Relaxed structures from a DFT study of gaseous Ru(OH)3; name: trihydroxoruthenium

They can include metastable forms and fragments. An ion may have rearranged or come apart. Learned potentials proposed many of the starting structures.

The neutral form of Ru(OH)3 (3 H, 3 O and 1 Ru atoms, doublet), relaxed in ωB97X-D3(BJ):
7
pbc="F F F"
Ru 0.059 -0.105 -0.015
O 1.328 0.989 -0.779
H 2.116 0.535 -1.102
O 0.12 -0.473 1.79
H -0.314 0.187 2.345
O -1.27 -0.85 -1.054
H -2.039 -0.281 -1.184

The cation of Ru(OH)3 (3 H, 3 O and 1 Ru atoms, charge +1, triplet), relaxed in ωB97X-D3(BJ):
7
pbc="F F F"
Ru 0.04 -0.168 0
O 1.27 0.893 -0.741
H 2.11 0.561 -1.101
O 0.135 -0.385 1.755
H -0.227 0.185 2.455
O -1.248 -0.762 -1.062
H -2.081 -0.324 -1.307

The anion of Ru(OH)3 (3 H, 3 O and 1 Ru atoms, charge -1, singlet), relaxed in ωB97X-D3(BJ):
7
pbc="F F F"
Ru -0.234 0.369 0.072
O 1.146 1.341 -0.76
H 1.82 0.701 -1.024
O -0.148 0.008 1.918
H 0.353 -0.812 2.022
O -1.618 -0.368 -0.969
H -1.318 -1.24 -1.259
